Relaxed crystal structures

HfTi2O6 (Fddd), relaxed in r2SCAN+rVV10:
{"group": "Fddd", "origin": 1, "cell": {"a": 5.433, "b": 16.337, "c": 9.876}, "sites": [["Hf", "8a", 0, 0, 0], ["Ti", "16f", 0, 0.3334, 0], ["O", "16g", 0, 0, 0.2126], ["O", "32h", -0.0057, 0.3361, 0.2031]]}

HfTi2O6 (C2/m), relaxed in r2SCAN+rVV10:
{"group": "C2/m", "cell": {"a": 12.477, "b": 11.409, "c": 6.724, "beta": 107.28}, "sites": [["Hf", "4i", 0.2, 0, 0.2958], ["Ti", "8j", 0.1913, 0.33, 0.279], ["Hf", "4i", 0.1041, 0, 0.7156], ["Ti", "8j", 0.0982, 0.3323, 0.712], ["O", "4i", 0.1223, 0, 0.0092], ["O", "8j", 0.1326, 0.3318, 0.0039], ["O", "4i", 0.2713, 0, 0.6616], ["O", "8j", 0.2593, 0.3289, 0.6458], ["O", "4i", 0.0615, 0, 0.3819], ["O", "8j", 0.0571, 0.3277, 0.369], ["O", "4i", 0.3715, 0, 0.2959], ["O", "8j", 0.3545, 0.3271, 0.2867]]}

Th2HfO6 (Immm), relaxed in r2SCAN+rVV10:
{"group": "Immm", "cell": {"a": 3.858, "b": 5.416, "c": 11.4}, "sites": [["Th", "4i", 0, 0, 0.3367], ["Hf", "2a", 0, 0, 0], ["O", "4h", 0, 0.2708, 0.5], ["O", "8l", 0, 0.2403, 0.1569]]}

Hf5Ti11O32 (I-4m2), relaxed in r2SCAN+rVV10:
{"group": "I-4m2", "cell": {"a": 7.682, "c": 19.718}, "sites": [["Hf", "2a", 0, 0, 0], ["Hf", "8i", 0.2527, 0, 0.3764], ["Ti", "2b", 0, 0, 0.5], ["Ti", "4f", 0, 0.5, 0.0083], ["Ti", "8h", 0.2493, 0.7493, 0.25], ["Ti", "8i", 0.2492, 0, 0.8705], ["O", "4e", 0, 0, 0.1083], ["O", "4e", 0, 0, 0.4015], ["O", "4f", 0, 0.5, 0.1091], ["O", "4f", 0, 0.5, 0.9062], ["O", "16j", 0.2435, 0.2489, 0.15], ["O", "8i", 0.2551, 0, 0.9715], ["O", "8i", 0.2499, 0, 0.7688], ["O", "8i", 0.2518, 0, 0.4853], ["O", "8i", 0.251, 0, 0.2692]]}

HfTi2O6 (P-1), relaxed in r2SCAN+rVV10:
{"group": "P-1", "cell": {"a": 5.654, "b": 5.434, "c": 7.833, "alpha": 69.46, "beta": 102.69, "gamma": 90.05}, "sites": [["Hf", "2i", 0.9174, 0.7848, 0.1709], ["Ti", "2i", 0.2533, 0.1199, 0.5014], ["Ti", "2i", 0.5792, 0.4662, 0.8301], ["O", "2i", 0.2032, 0.8522, 0.0336], ["O", "2i", 0.6359, 0.7111, 0.3135], ["O", "2i", 0.524, 0.1852, 0.3599], ["O", "2i", 0.9716, 0.0655, 0.6244], ["O", "2i", 0.8478, 0.547, 0.6966], ["O", "2i", 0.3156, 0.3998, 0.9704]]}

LaHfTaO6 (Pna21), relaxed in r2SCAN+rVV10:
{"group": "Pna2_1", "cell": {"a": 11.269, "b": 5.504, "c": 7.702}, "sites": [["La", "4a", 0.0401, 0.5419, 0.25], ["Hf", "4a", 0.1445, 0.0413, 0.9947], ["Ta", "4a", 0.1422, 0.0443, 0.5037], ["O", "4a", 0.9739, 0.2269, 0.0371], ["O", "4a", 0.978, 0.2326, 0.463], ["O", "4a", 0.2123, 0.383, 0.0586], ["O", "4a", 0.2049, 0.3647, 0.437], ["O", "4a", 0.144, 0.9448, 0.2562], ["O", "4a", 0.8787, 0.842, 0.2437]]}

HfTi2O6 (C2/m), relaxed in r2SCAN+rVV10:
{"group": "C2/m", "cell": {"a": 10.582, "b": 3.879, "c": 11.458, "beta": 110.52}, "sites": [["Hf", "4i", 0.8797, 0, 0.0502], ["Ti", "4i", 0.8705, 0, 0.3784], ["Ti", "4i", 0.868, 0, 0.6998], ["O", "4i", 0.6674, 0, 0.9716], ["O", "4i", 0.0883, 0, 0.1201], ["O", "4i", 0.6723, 0, 0.3124], ["O", "4i", 0.0827, 0, 0.4466], ["O", "4i", 0.6712, 0, 0.6357], ["O", "4i", 0.0752, 0, 0.7629]]}

HfTi2O6 (P321), relaxed in r2SCAN+rVV10:
{"group": "P321", "cell": {"a": 8.552, "c": 4.62}, "sites": [["Hf", "3e", 0.366, 0, 0], ["Ti", "1a", 0, 0, 0], ["Ti", "2d", "1/3", "2/3", 0.4998], ["Ti", "3f", 0.7003, 0, 0.5], ["O", "6g", 0.1054, 0.2189, 0.2331], ["O", "6g", 0.1156, 0.5778, 0.2745], ["O", "6g", 0.2197, 0.7767, 0.7287]]}
